Computed properties of Ba2SrAu2Zn2As4 (C2/m)

This crystal was built from Ba3Au2Zn2As4 (P-3m1; itself a constructed crystal) by replacing 33.3% of the Ba by Sr in an ordered pattern.

PBEsol: plane-wave DFT (VASP), gave the structure
PET-MAD-S 1.6+D3(BJ): machine-learned potential, relaxed for itself

Computing times, on virtual CPUs of a shared Intel Xeon server
Method | k-points | One run
PBEsol (VASP) | 5×5×5 | 6.9 min on 16 CPUs
HSE06 (VASP) | 3×3×3 | 62 min on 16 CPUs
PET-MAD-S 1.6+D3(BJ) | n/a | under 1 s on 1 CPU
One run is the wall time to compute the 22-atom cell from scratch, at fixed geometry with those k-points, plus any analysis of its bands, orbitals and charges, which differs between methods.

Monoclinic, C2/m (No. 12), with a = 33.108 Å, b = 4.422 Å, c = 7.646 Å, β = 103.3°
Zn 4i (0.2791, 0, 0.612), 4i (0.7792, 0, 0.113)
As 4i (0.2000, 0, 0.528), 4i (0.7002, 0, 0.037), 4i (0.5710, 0, 0.236), 4i (0.0695, 0, 0.737)
Ba 2a (0, 0, 0), 2d (0, 1/2, 1/2), 4i (0.3601, 0, 0.360)
Sr 4i (0.1391, 0, 0.138)
Au 4i (0.0718, 0, 0.403), 4i (0.4277, 0, 0.094)

At 0 K, PET-MAD-S 1.6+D3(BJ) finds no imaginary vibration in a supercell of 44 atoms. Its PBEsol energy of mixing from Ba3Au2Zn2As4 and Sr3Au2Zn2As4 in the P-3m1 structure is +5 meV/atom.

Method | Formation energy (eV/atom) | Volume per atom (Å³) | Bulk modulus (GPa)
PBEsol | −0.787 | 24.75 | n/a
PET-MAD-S 1.6+D3(BJ) | −0.929 | 25.03 | 58

It has no band gap in PBEsol.